Relaxed structures: BaCd on amorphous Al2O3

The learned potential PET-MAD made the oxide and the electrode by melting and quenching. DFT then relaxed the atoms toward forces of 0.1 eV/Å.

A periodic stack of oxide and electrode (Al58Ba15Cd14O87), relaxed in r2SCAN:
174
Lattice="10.5 0 0 0 10.5 0 0 0 28.0779" pbc="T T T"
Al 2.345 6.329 0.069
O 8.742 2.546 0.201
O 4.39 10.326 0.266
O 0.705 6.857 0.368
Al 1.416 3.126 0.493
O 8.962 5.926 0.492
O 6.293 6.822 0.478
O 8.717 8.464 0.462
Al 8.338 10.293 0.579
Al 4.586 1.431 0.793
O 3.189 2.585 0.76
O 0.007 4.062 1.203
Al 5.017 5.841 1.208
O 1.814 9.734 1.171
O 0.637 1.598 1.344
Al 7.321 7.897 1.393
O 3.394 6.355 1.566
O 6.884 9.541 1.623
Al 10.357 5.791 1.727
Al 9.195 2.514 1.949
O 8.543 0.793 2.085
O 5.743 1.542 2.127
O 7.828 3.574 2.595
O 5.716 5.059 2.591
Al 6.859 0.23 2.904
Al 2.056 9.568 2.926
Al 0.692 1.112 3.021
O 1.056 6.377 2.965
O 7.205 7.15 2.992
Al 7.577 5.303 3.166
Al 2.764 6.622 3.215
Al 6.388 2.746 3.255
O 9.3 5.714 3.255
O 2.398 0.8 3.524
O 0.337 9.913 3.464
O 10.266 2.483 3.56
O 2.947 8.29 3.571
O 3.231 5.194 4.181
O 5.958 9.586 4.152
O 7.117 1.441 4.256
O 5.08 3.25 4.314
Al 5.059 5.05 4.292
Al -0.001 6.366 4.399
Al 6.397 7.873 4.378
O 6.98 4.93 4.825
O 5.064 6.79 4.839
Al 0.077 3.256 5.131
Al 0.059 9.59 5.218
Al 2.451 1.15 5.304
O 0.562 4.984 5.412
O 10.427 7.818 5.363
O 1.77 2.805 5.504
Al 5.28 10.128 5.731
O 9.01 10.357 5.736
Al 2.507 4.644 5.763
O 7.371 7.916 5.83
O 4.192 1.078 5.857
Al 7.854 1.38 5.88
O 9.025 2.897 5.926
Al 4.978 2.696 5.98
O 1.388 10.458 5.962
Al 7.73 4.124 6.239
Al 4.262 7.139 6.451
O 6.634 2.75 6.608
O 3.936 3.907 6.629
O 4.391 8.89 6.564
O 6.721 0.081 6.699
O 2.741 6.24 6.688
Al 8.004 9.32 6.819
O 8.185 5.407 7.312
Al 7.184 6.845 7.296
O 5.495 6.525 7.588
Ba 0.321 6.78 7.829
O 8 8.164 8.188
Al 0.281 0.16 8.701
Ba 3.802 10.044 8.838
Ba 4.358 4.785 9.082
Ba 9.251 2.885 10.605
Ba 7.9 8.812 10.635
Cd 0.954 9.13 10.796
Cd 1.521 5.237 11.492
Cd 3.25 7.629 11.587
Cd 5.905 1.618 11.758
Ba 2.45 1.206 12.517
Cd 7.76 5.421 12.921
Cd 9.7 0.255 12.995
Ba 4.316 4.671 13.764
Cd 0.356 4.031 13.902
Ba 0.262 7.571 14.136
Ba 5.543 9.03 14.218
Ba 7.619 2.296 14.749
Cd 4.293 1.354 15.921
Cd 7.062 5.959 15.886
Ba 0.79 1.409 16.196
Cd 9.541 4.728 16.633
Cd 2.755 9.073 16.775
Cd 5.24 7.507 17.433
Ba 2.128 5.757 17.902
Cd 5.395 10.327 18.112
Ba 8.604 8.665 18.463
Ba 6.183 3.337 18.702
Cd 10.182 3.247 19.044
O 1.96 6.607 20.377
O 4.744 5.324 20.501
Ba 2.585 9.504 20.572
Al 6.403 0.257 20.652
O 9.629 7.613 20.703
O 6.28 2.02 20.926
O 7.529 4.434 20.939
O 7.76 9.715 21.144
Al 6.267 5.6 21.331
Al 3.373 6.039 21.294
Al 0.513 6.828 21.41
O 6.747 7.302 21.377
Al 9.337 4.113 21.482
Al 8.345 8.179 21.747
Al 6.922 3.094 22.183
O 3.95 7.543 22.169
O 5.25 10.085 22.176
O 10.442 5.333 22.293
Al 5.546 8.323 22.3
O 1.163 7.883 22.716
O 2.624 5.438 22.782
O 8.585 3.4 22.992
O 6.049 4.88 22.975
O 6.983 1.585 23.287
Al 5.409 0.822 23.435
O 8.87 7.796 23.432
Al 1.114 5.018 23.625
O 4.492 2.314 23.675
Al 2.685 7.136 23.676
O 6.232 7.789 23.823
O 2.228 0.899 24.144
Al 5.738 6.08 24.226
Al 2.834 2.479 24.341
Al 10.471 7.754 24.32
Al 8.147 2.353 24.354
O 1.286 3.43 24.365
O 1.174 6.44 24.682
O 3.008 8.651 24.686
O 4.117 6.406 24.829
Al 7.769 7.796 24.923
O 0.237 9.462 24.877
O 9.521 1.555 25.13
Al 1.928 10.003 25.051
O 5.337 0.504 25.213
O 7.851 9.573 25.4
Al 5.203 2.267 25.558
O 6.949 2.707 25.608
O 6.903 6.199 25.571
Al 0.197 2.85 25.724
Al 9.431 10.337 25.728
O 3.644 3.104 25.813
O 9.359 7.446 25.898
Al 4.108 7.853 25.851
O 9.789 4.196 26.242
Al 6.335 10.034 26.309
O 5.578 8.506 26.414
O 2.038 10.21 26.799
O 1.065 2.157 27.076
Al 6.45 5.689 27.172
O 3.131 7.709 27.344
Al 7.16 2.462 27.426
O 7.186 0.58 27.471
O 5.311 2.406 27.502
Al 3.766 3.672 27.477
O 9.809 10.447 27.466
O 7.271 4.275 27.63
Al 9.668 7.286 27.619
O 4.788 5.119 27.663
Al 9.062 4.271 27.815
O 2.226 4.611 27.781
Al 0.905 0.514 27.972
Al 3.022 9.382 28.016

A periodic stack of oxide and electrode (Al58Ba15Cd14O87), relaxed in r2SCAN:
174
Lattice="10.5 0 0 0 10.5 0 0 0 27.5777" pbc="T T T"
O 7.495 2.592 0.009
O 10.11 0.975 0.095
O 2.289 9.789 0.269
O 6.957 7.63 0.451
Al 2.29 7.941 0.666
Al 8.472 1.265 0.86
Al 0.58 10.005 0.903
O 4.185 8.082 0.959
O 2.916 1.686 1.05
O 0.218 3.203 1.344
O 5.325 3.621 1.41
Al 6.833 4.62 1.448
Al 1.461 4.65 1.45
O 2.393 6.307 1.495
O 0.805 8.373 1.709
O 10.445 5.49 2.07
Al 7.268 7.575 2.215
O 8.694 0.957 2.512
Al 9.656 3.965 2.538
O 6.586 5.975 2.516
O 0.962 0.486 2.593
Al 2.738 0.771 2.557
O 7.905 3.906 2.612
Al 0.043 7.138 2.698
Al 4.468 8.468 2.668
Al 4.21 3.461 2.835
O 2.662 4.322 2.863
O 6.198 8.802 3.005
O 8.831 7.607 3.073
Al 2.741 6.081 3.198
O 3.439 9.726 3.439
Al 10.08 1.188 3.53
O 3.852 1.866 3.552
O 4.138 7.007 3.703
O 10.127 2.967 3.934
O 1.309 6.775 3.959
Al 7.036 4.835 4.101
O 5.137 4.232 4.18
O 9.066 5.433 4.591
Al 6.431 9.504 4.665
Al 8.507 7.127 4.881
O 6.245 0.722 5
O 6.809 6.429 5.029
Al 4.587 1.43 5.105
O 9.875 0.512 5.176
O 7.626 3.512 5.257
Al 9.379 3.861 5.283
Al 5.116 6.879 5.25
Al 3.349 9.377 5.341
O 7.868 8.863 5.358
O 5.044 8.68 5.489
Al 1.14 7.082 5.712
O 10.026 7.806 5.652
Al 4.306 4.083 5.891
Al 9.442 9.444 5.933
O 3.435 0.502 6.01
Al 6.967 2.102 6.029
O 2.29 8.312 6.14
O 5.275 2.628 6.262
O 2.777 3.265 6.379
O 4.43 5.745 6.372
O 10.187 3.263 6.703
O 1.309 5.676 6.662
Al 9.913 1.31 6.91
Al 1.292 4.035 7.246
O 8.1 1.696 7.266
O 1.073 1.169 7.458
Al 2.766 1.633 7.474
O 9.517 10.053 7.542
Ba 3.3 6.391 8.678
Ba 7.276 9.908 8.854
Ba 8.538 3.724 9.259
Ba 0.919 9.848 9.353
Cd 2.023 3.366 9.803
Cd 8.793 7.23 10.657
Ba 4.294 1.232 11.369
Cd 6.283 6.026 11.417
Cd 8.498 1.054 11.738
Cd 4.157 8.133 11.679
Cd 3.903 4.57 11.822
Cd 0.755 1.782 11.859
Ba 0.52 5.161 12.812
Ba 7.403 8.682 13.697
Ba 1.599 9.608 13.94
Ba 6.762 3.293 13.959
Cd 2.749 2.857 14.39
Cd 10.182 2.108 14.578
Ba 3.907 6.302 15.176
Cd 4.742 10.015 15.617
Cd 0.152 6.638 16.04
Cd 8.165 0.606 16.189
Cd 7.882 5.882 16.352
Cd 2.962 1.448 16.858
Ba 0.168 3.583 17.92
Ba 0.68 9.479 17.955
Ba 6.443 8.53 18.501
Ba 6.107 2.918 18.67
Al 2.71 1.205 19.667
O 7.131 0.071 20.147
O 4.483 1.348 20.117
O 1.707 10.297 20.161
O 8.014 8.093 20.614
Al 8.96 2.488 20.793
O 4.768 9.179 20.807
Al 5.568 0.177 20.873
O 9.686 0.794 20.955
O 10.434 3.52 20.952
Al 8.468 9.839 21.111
O 5.019 3.825 21.203
O 2.484 2.127 21.274
Al 0.651 10.425 21.534
Ba 0.329 6.41 21.595
O 5.487 6.807 21.65
Al 4.251 2.345 21.74
Al 7.289 7.083 21.807
Al 1.291 3.2 21.969
O 10.065 9.067 22
Al 5.589 5.117 22.137
Al 4.326 8.119 22.073
O 7.375 5.293 22.204
O 2.179 4.682 22.287
O 5.575 1.179 22.377
O 2.606 7.891 22.397
O 8.127 2.603 22.71
O 7.929 10.221 22.806
Al 7.158 1.211 23.235
O 1.492 10.493 23.164
O 7.897 7.687 23.32
Al 8.245 4.255 23.36
O 3.884 2.785 23.541
Al 3.21 4.45 23.647
O 9.834 4.896 23.618
Al 1.704 8.742 23.645
O 5.18 8.67 23.641
O 0.884 2.652 23.678
Al 9.155 9.129 23.694
O 4.844 5.199 23.804
O 0.149 8.125 24.319
Al 0.949 1.078 24.515
Al 6.717 8.183 24.539
Al 0.433 4.091 24.672
O 9.887 0.271 24.769
Al 4.794 1.997 24.82
O 6.423 1.138 24.908
Al 4.167 9.403 24.912
O 7.372 4.24 24.961
O 2.078 4.862 24.957
O 2.652 8.725 25.061
O 3.857 0.59 25.335
O 8.025 9.149 25.294
Al 5.671 5.069 25.42
O 6.543 6.739 25.632
O 5.087 3.351 26.027
O 1.664 1.554 26.141
O 10.029 3.432 26.12
Al 0.234 7.64 26.053
O 5.443 9.005 26.136
O 9.498 6.471 26.318
Al 9.204 10.19 26.295
Al 6.34 0.057 26.42
Al 8.299 3.792 26.436
Al 2.634 5.511 26.54
O 4.398 5.973 26.568
Al 7.915 6.697 26.825
O 1.736 7.026 26.778
O 10.3 9.055 27.037
Al 3.092 0.757 27.106
Al 5.277 7.498 27.2
Al 0.732 2.584 27.324
O 7.792 0.025 27.378
O 5.141 0.933 27.431
O 1.951 4.141 27.425
O 7.543 5.067 27.479
Al 5.609 2.594 27.574

A periodic stack of oxide and electrode (Al58Ba15Cd14O87), relaxed in r2SCAN:
174
Lattice="10.5 0 0 0 10.5 0 0 0 27.8801" pbc="T T T"
O 8.559 8.479 0.106
O 0.556 0.074 0.362
O 6.224 0.136 0.406
O 8.452 1.837 0.415
O 5.949 7.499 0.524
Al 6.861 8.972 0.723
Al 6.76 5.99 0.844
Al 9.666 7.314 0.886
Al 9.988 1.304 1.046
Al 1.665 9.361 1.22
Al 3.735 6.141 1.417
Al 2.535 1.68 1.469
O 5.296 5.13 1.524
O 0.657 7.965 1.744
Al 7.33 0.966 1.788
O 8.259 6.538 1.821
O 0.827 2.057 2.103
O 3.505 2.943 2.139
O 2.565 0.047 2.262
O 6.374 2.332 2.312
Al 5.183 3.54 2.442
O 2.425 5.312 2.403
O 7.182 9.639 2.365
O 9.112 0.827 2.529
O 3.386 7.599 2.454
Al 1.526 6.798 2.946
O 10.431 5.987 3.322
Al 2.762 3.865 3.516
Al 8.7 6.374 3.493
Al 10.364 1.353 3.586
Al 2.553 0.369 4.025
O 4.487 4.292 3.965
Al 10.289 4.367 4.116
Al 7.135 9.237 4.071
Al 3.816 7.968 4.186
O 8.507 4.819 4.352
O 5.671 8.248 4.409
O 0.818 0.127 4.488
O 2.9 2.043 4.497
O 1.921 7.568 4.501
O 8.274 7.771 4.457
O 10.083 2.66 4.682
O 1.494 4.423 4.727
O 3.562 9.705 4.826
O 7.449 0.202 4.956
Al 4.684 4.984 5.55
O 4.122 6.694 5.557
O 5.585 2.481 5.858
Al 3.886 2.29 5.987
Al 7.827 4.668 6.029
Al 5.725 7.486 6.042
Al 6.944 1.409 6.116
O 6.272 5.553 6.067
Al 0.41 9.994 6.143
Al 8.667 7.532 6.222
Al 1.355 7.568 6.162
O 10.214 8.355 6.24
Al 9.871 2.437 6.466
O 8.143 2.923 6.514
O 3.476 4.007 6.5
Al 1.754 4.523 6.509
Al 3.568 9.848 6.632
O 8.901 5.876 6.759
O 1.919 9.179 6.832
O 7.188 8.162 6.888
O 10.258 0.826 6.989
O 3.42 1.02 7.103
O 1.575 6.156 7.139
O 0.529 3.503 7.248
O 4.823 8.733 7.169
O 6.621 0.521 7.6
Al 6.389 9.348 8.119
Ba 3.692 6.887 8.916
Ba 1.418 1.292 9.1
Ba 9.959 5.296 9.153
Ba 5.623 2.028 9.41
Cd 6.517 5.257 10.721
Cd 2.973 4.071 10.793
Cd 3.973 9.719 10.886
Cd 8.229 2.909 11.553
Ba 7.245 8.535 11.582
Cd 0.57 3.187 11.971
Cd 4.185 6.367 12.272
Cd 2.954 1.415 12.694
Ba 1.17 8.452 12.681
Cd 9.251 5.499 12.829
Cd 5.983 1.165 13.021
Ba 6.228 4.511 14.496
Ba 9.365 1.497 14.602
Ba 4.403 8.781 14.733
Ba 1.762 4.865 14.841
Cd 2.326 0.972 15.408
Cd 6.091 1.067 15.989
Cd 0.868 9.187 16.228
Cd 9.098 4.931 16.595
Cd 3.977 2.736 16.796
Ba 7.987 8.456 16.946
Ba 0.575 2.112 18.586
Ba 4.133 10.141 18.802
Ba 0.866 6.939 19.013
Ba 5.38 4.988 19.191
O 9.04 1.324 19.764
Al 8.462 10.14 20.111
O 2.364 8.626 20.498
O 6.592 3.15 20.7
O 10.115 9.315 20.717
Al 8.042 2.189 20.883
O 6.942 5.961 21.048
O 9.738 6.448 20.985
O 1.282 2.537 21.106
O 3.505 6.112 21.088
Al 1.297 9.964 21.062
O 4.694 0.996 21.211
O 5.236 8.576 21.298
Al 2.811 1.667 21.44
O 7.403 0.582 21.5
O 3.725 3.399 21.507
O 9.128 3.562 21.532
Al 8.506 5.292 21.49
Al 3.542 7.821 21.461
Al 5.303 2.611 21.699
Al 6.592 7.478 21.837
Al 9.619 8.016 21.849
Al 5.86 10.269 21.881
Al 0.274 3.277 22.248
Al 2.982 4.87 22.226
O 7.979 8.414 22.202
O 1.157 4.837 22.65
O 1.045 9.986 22.851
O 3.129 7.854 23.182
O 2.944 1.371 23.27
O 8.683 5.589 23.274
O 0.214 7.56 23.252
O 5.515 2.564 23.447
O 6.029 7.06 23.504
Al 10.466 5.864 23.595
O 5.356 10.23 23.558
O 0.319 2.428 23.819
O 3.917 5.177 23.778
Al 1.438 0.811 24.031
Al 1.567 8.503 24.006
Al 4.336 6.903 24.109
Al 4.472 1.26 24.246
Al 7.326 6.117 24.373
Al 5.036 3.907 24.561
O 6.356 4.873 25.033
O 2.064 9.879 25.042
O 0.094 5.164 25.208
Al 5.593 9.429 25.151
O 3.89 2.776 25.306
Al 0.237 3.213 25.48
O 1.937 7.127 25.469
O 4.527 7.974 25.544
O 8.39 6.758 25.661
O 7.154 9.217 25.736
O 4.786 0.367 25.816
O 1.212 1.52 25.907
O 10.192 9.229 25.867
O 9.152 3.486 26.248
Al 8.646 8.525 26.164
Al 2.652 2.512 26.473
Al 9.109 5.33 26.526
Al 1.061 10.097 26.517
O 1.629 3.933 26.59
Al 1.403 5.755 26.582
Al 3.127 7.8 26.628
O 6.119 2.624 26.97
Al 5.219 1.204 27.302
Al 7.719 3.116 27.293
O 2.376 9.1 27.522
O 10.364 6.154 27.576
O 7.726 4.903 27.697
O 2.959 6.333 27.663
O 3.4 1.606 27.793

A periodic stack of oxide and electrode (Al58Ba15Cd14O87), relaxed in r2SCAN:
174
Lattice="10.5 0 0 0 10.5 0 0 0 27.303" pbc="T T T"
O 7.847 2.655 0.093
O 8.871 5.224 0.147
O 8.047 10.424 0.196
Al 4.83 4.617 0.435
Al 7.612 6.484 0.64
O 5.217 2.831 0.702
O 5.824 5.995 0.802
O 3.09 4.766 0.905
O 3.7 7.949 1.034
O 4.472 0.199 1.109
Al 2.064 7.066 1.234
Al 0.65 1.597 1.336
Al 2.868 9.636 1.258
O 0.64 5.801 1.418
Al 6.823 2.679 1.563
O 6.931 8.071 1.568
Al 8.418 0.13 1.867
O 1.433 3.009 1.922
Al 5.257 7.487 1.884
O 2.03 0.615 1.954
O 1.443 8.613 1.985
O 9.695 1.323 2.343
O 8.417 6.275 2.273
O 6.896 0.995 2.378
O 9.255 9.204 2.412
Al 2.027 4.628 2.459
Al 5.279 0.247 2.693
O 6.772 3.906 2.743
Al 10.002 5.805 2.89
O 2.622 6.337 2.865
Al 8.159 7.925 2.862
Al 2.617 1.987 3.073
O 5.09 9.02 3.06
O 3.244 3.662 3.471
O 5.295 6.423 3.513
Al 0.371 8.759 3.451
O 4.19 1.228 3.711
O 0.604 4.76 3.803
O 9.892 7.293 3.944
Al 10.173 1.226 4.029
Al 6.6 5.084 4.003
O 1.352 1.675 4.338
Al 3.613 6.656 4.255
O 7.464 8.182 4.509
O 10.232 10.055 4.578
Al 5.774 8.681 4.665
O 1.647 8.265 4.841
O 8.045 5.552 4.899
O 8.872 1.815 5.074
Al 3.954 3.956 5.055
O 5.948 10.407 5.106
O 5.626 4.394 5.382
O 2.934 5.396 5.443
Al 8.643 7.097 5.422
O 4.268 7.98 5.413
Al 4.578 1.175 5.539
Al 1.13 4.769 5.487
Al 7.328 0.938 5.702
Al 2.88 9.007 5.911
O 3.441 2.583 5.994
O 3.105 0.21 6.127
Al 1.848 1.692 6.067
O 6.072 2.005 6.308
O 0.766 3.248 6.348
Al 9.734 10.001 6.306
Al 0.834 7.566 6.353
O 0.388 5.924 6.528
O 9.699 8.238 6.498
Al 9.698 2.384 6.627
O 8.218 0.085 6.917
O 0.334 0.861 6.872
Al 6.579 3.679 6.961
O 8.359 3.211 7.34
O 2.126 8.265 7.331
Ba 4.298 6.501 8.006
Ba 9.79 5.081 8.98
Ba 7.232 0.854 9.316
Ba 1.687 9.999 9.347
Cd 6.33 4.399 9.569
Cd 10.181 1.892 11.164
Cd 3.22 7.098 11.226
Cd 4.556 9.738 11.299
Ba 3.468 3.343 11.598
Ba 6.86 7.237 11.847
Cd 7.655 3.652 11.925
Cd 9.58 9.639 11.929
Cd 0.681 7.088 12.449
Ba 2.298 10.147 14.013
Ba 6.587 0.972 14.058
Ba 0.013 3.828 14.082
Cd 7.069 4.699 14.68
Ba 3.813 6.292 14.71
Cd 3.293 2.758 15.205
Ba 9.119 7.69 15.259
Cd 5.773 8.836 16.299
Cd 5.603 3.387 16.868
Cd 8.509 3.65 17.066
Cd 3.005 8.986 17.3
Ba 0.076 0.913 17.805
Cd 3.446 1.633 17.904
Ba 1.242 5.468 18.283
Ba 6.85 6.474 18.987
Ba 6.446 0.712 19.1
O 9.476 5.62 19.532
Al 8.842 3.937 19.791
O 10.246 0.142 20.297
O 2.626 10.157 20.823
Al 3.436 1.293 20.861
O 10.069 2.954 20.874
Al 9.845 6.682 20.887
O 0.827 7.757 20.901
O 8.471 7.797 20.907
Al 0.963 9.546 20.919
O 7.502 4.331 20.963
O 7.686 1.669 21.111
O 1.143 5.344 21.132
Al 9.38 1.333 21.241
O 4.968 2.674 21.278
O 2.399 2.73 21.574
O 6.122 6.798 21.637
Al 0.931 3.699 21.7
Al 6.64 2.924 21.915
Al 2.025 6.675 21.95
O 3.405 7.853 22.112
Al 3.807 3.647 22.188
O 3.528 5.376 22.159
Al 7.343 8.093 22.19
O 9.294 5.732 22.341
Al 7.459 5.545 22.376
Al 4.644 6.674 22.607
Al 3 9.543 22.626
O 6.904 9.653 22.628
O 3.927 0.555 22.746
O 1.168 9.712 22.701
O 9.383 0.751 22.943
O 6.4 4.343 23.129
Al 7.658 0.446 23.449
O 0.603 3.979 23.427
O 6.516 1.778 23.461
O 7.558 7.035 23.628
Al 10.385 5.626 23.69
O 1.188 6.857 23.665
Al 0.244 0.087 23.852
Al 4.828 1.521 23.899
O 4.218 3.196 23.865
O 5.048 6.344 24.304
O 3.083 8.874 24.447
Al 5.298 4.541 24.621
O 1.039 1.488 24.651
Al 0.301 3.105 24.923
Al 6.619 6.89 25.131
Al 1.548 8.038 25.077
O 8.065 0.072 25.156
O 9.67 5.374 25.225
O 9.121 2.75 25.328
O 0.564 9.558 25.265
O 4.725 0.763 25.552
O 6.78 5.003 25.645
O 5.766 8.721 25.724
Al 4.181 9.504 25.67
Al 1.455 0.536 26.142
Al 8.303 4.182 26.131
O 4.211 4.345 26.084
O 1.016 4.087 26.276
Al 7.4 9.279 26.296
Al 8.693 1.323 26.446
O 7.787 7.522 26.421
O 1.333 7.022 26.603
O 2.679 2.008 26.815
Al 2.643 3.785 26.765
Al 0.077 5.631 26.846
O 2.708 9.88 26.765
O 0.015 1.118 27.083
Al 4.333 1.472 27.183

A periodic stack of oxide and electrode (Al58Ba15Cd14O87), relaxed in r2SCAN:
174
Lattice="10.5 0 0 0 10.5 0 0 0 27.1386" pbc="T T T"
O 7.768 8.358 0.043
Al 10.145 3.274 0.367
O 2.093 5.858 0.548
O 7.131 5.786 0.637
Al 0.453 6.281 0.684
O 9.296 1.83 1.114
O 1.44 3.137 1.072
O 4.635 1.571 1.207
O 4.259 4.457 1.234
O 10.06 4.857 1.338
O 2.879 9.495 1.335
Al 7.51 1.716 1.398
O 6.753 3.372 1.399
O 6.858 0.064 1.476
Al 10.111 0.284 1.557
Al 5.092 10.251 1.568
Al 7.493 8.905 1.747
O 0.482 7.656 1.872
O 5.67 8.497 1.905
Al 5.112 3.119 2.012
Al 2.982 5.429 1.958
O 1.079 0.913 2.241
Al 7.182 5.828 2.417
Al 2.067 8.26 2.357
O 9.151 9.545 2.438
O 3.287 7.059 2.69
O 8.004 7.386 2.668
Al 1.523 2.767 2.797
Al 2.598 0.266 2.928
Al 9.776 4.628 3.066
O 7.654 1.794 3.245
Al 4.936 7.523 3.192
Al 9.655 7.83 3.166
O 4.368 10.482 3.213
O 2.305 4.522 3.345
O 8.064 4.578 3.319
O 5.696 5.938 3.361
O 0.009 3.152 3.677
O 5.474 3.295 3.721
O 2.645 1.845 3.806
O 10.163 6.129 3.771
O 1.79 9.359 3.76
Al 7.286 3.296 4.282
Al 8.113 0.814 4.632
O 5.067 8.45 4.695
O 9.899 0.466 4.847
Al 5.072 4.675 4.812
Al 5.03 10.238 4.843
O 10.057 8.212 4.924
Al 2.508 5.031 5.119
Al 0.583 9.618 5.112
Al 10.238 2.211 5.197
O 6.626 0.258 5.324
O 3.967 6.06 5.257
O 8.477 2.453 5.481
Al 10.208 6.476 5.503
Al 2.839 2.094 5.553
O 3.612 3.682 5.656
O 6.576 4.341 5.703
O 3.809 0.588 5.935
O 1.187 5.676 6.006
O 1.183 2.429 6.125
Al 4.757 7.418 6.116
O 8.978 5.849 6.519
O 1.344 9.757 6.642
Al 7.316 5.491 7.009
O 6.125 6.794 6.961
O 3.895 8.474 7.161
Al 2.999 9.981 7.287
Ba 6.209 2.1 7.544
Ba 0.299 4.339 8.214
Ba 10.499 9.842 8.976
Ba 5.221 7.791 9.363
Cd 3.292 0.493 9.743
Cd 7.497 4.885 9.787
Cd 8.531 2.091 10.272
Cd 6.141 0.463 10.641
Cd 2.574 5.95 11.343
Cd 1.23 1.343 11.697
Cd 8.051 7.034 11.749
Ba 4.744 3.157 12.339
Cd 3.925 10.187 12.536
Ba 9.997 4.301 12.647
Ba 0.787 8.587 13.028
Ba 7.579 0.009 13.866
Ba 5.115 7.083 14.116
Cd 0.19 1.524 14.495
Cd 8.637 6.871 14.739
Cd 7.407 4.182 14.952
Ba 2.847 0.39 16.127
Cd 5.765 2.311 16.224
Cd 10.082 8.874 16.407
Ba 1.161 5.096 16.631
Cd 5.995 9.528 17.011
Ba 8.901 1.577 17.633
Ba 7.622 6.297 18.053
Al 1.028 3.063 19.319
O 2.358 4.273 19.458
Ba 4.73 2.962 19.711
Al 5.524 8.913 19.763
Ba 1.409 9.169 19.78
Al 8.873 4.045 20.338
O 7.073 4.649 20.364
O 6.976 9.891 20.535
O 6.52 7.376 20.553
O 8.415 2.164 20.658
O 1.448 6.759 20.718
O 4.072 8.769 20.722
Al 2.516 5.394 20.785
O 9.483 8.03 20.82
O 0.195 3.173 20.916
Al 7.849 8.455 21.132
O 4.282 5.398 21.207
Al 6.042 5.769 21.226
O 0.618 0.504 21.397
Al 7.269 0.956 21.355
Al 10.445 6.821 21.64
Al 9.869 1.668 21.726
O 9.627 5.241 21.678
O 5.768 1.666 21.793
O 2.033 4.731 22.428
Al 3.751 8.598 22.42
O 8.578 0.447 22.473
Al 0.316 4.148 22.588
O 2.058 9.098 22.622
Al 1.75 0.418 22.717
O 2.991 1.574 22.703
O 7.702 8.392 22.902
O 6.441 5.722 23.019
Al 4.618 1.857 23.111
O 10.257 2.571 23.217
Al 3.581 5.149 23.24
O 4.734 3.704 23.339
O 3.853 7.032 23.312
O 0.246 7.18 23.442
O 4.623 9.744 23.372
Al 8.495 9.787 23.774
Al 6.871 7.212 23.863
Al 6.288 4.189 24.022
O 7.601 3.035 24.131
Al 1.073 8.7 24.098
O 0.954 0.023 24.263
O 10.138 4.741 24.282
O 5.353 1.384 24.71
Al 9.442 3.114 24.748
Al 9.727 6.357 24.748
O 9.659 8.925 24.773
Al 5.463 9.868 24.842
O 7.18 10.224 24.828
O 3.377 5.394 25.032
O 5.745 7.989 25.03
Al 7.337 1.493 25.08
O 7.932 6.586 25.113
O 9.114 1.292 25.19
Al 3.877 7.145 25.17
O 2.525 8.434 25.477
Al 0.245 0.753 25.707
O 5.954 4.45 25.771
O 0.518 2.633 25.976
O 3.729 2.991 26.288
O 8.815 3.796 26.417
O 10.226 6.998 26.392
O 2.035 0.735 26.489
Al 4.961 1.66 26.495
Al 4.261 4.816 26.491
Al 9.368 8.602 26.471
O 4.649 10.217 26.543
Al 6.588 7.048 26.576
O 6.764 1.883 26.707
Al 2.136 2.467 26.735
O 4.775 6.613 26.706
Al 2.889 9.735 26.683
Al 7.207 4.148 26.999
O 10.255 10.032 27.071
